Relaxed structures from a DFT study of gaseous [GaBr3]2; name: gallium tribromide dimer

They can include metastable forms and fragments. An ion may have rearranged or come apart. Learned potentials proposed many of the starting structures.

The neutral form of (GaBr3)2 (6 Br and 2 Ga atoms, singlet), relaxed in ωB97X-D3(BJ):
8
pbc="F F F"
Ga 0.796 0.662 1.275
Br -1.313 -0.558 1.12
Br 2.07 -0.24 2.907
Br 0.366 2.874 1.123
Ga -0.776 -0.716 -1.257
Br 1.57 -0.142 -0.898
Br -1.78 0.99 -2.345
Br -0.933 -2.869 -1.924

The cation of (GaBr3)2 (6 Br and 2 Ga atoms, charge +1, doublet), relaxed in ωB97X-D3(BJ):
8
pbc="F F F"
Ga 0.885 0.139 1.284
Br -1.187 -1.091 1.075
Br 2.208 -0.282 3.011
Br 0.17 2.377 0.957
Ga -0.768 -0.551 -1.246
Br 1.63 -0.483 -0.932
Br -1.328 1.753 -1.328
Br -1.609 -1.863 -2.822

The anion of (GaBr3)2 (6 Br and 2 Ga atoms, charge -1, doublet), relaxed in ωB97X-D3(BJ):
8
pbc="F F F"
Ga 0.882 0.226 -0.961
Br 0.668 2.484 -1.409
Br 2.914 -0.361 -0.031
Br 0.204 -1.148 -2.692
Ga -0.88 -0.226 0.958
Br -0.658 -2.48 1.421
Br -2.916 0.347 0.028
Br -0.214 1.158 2.686
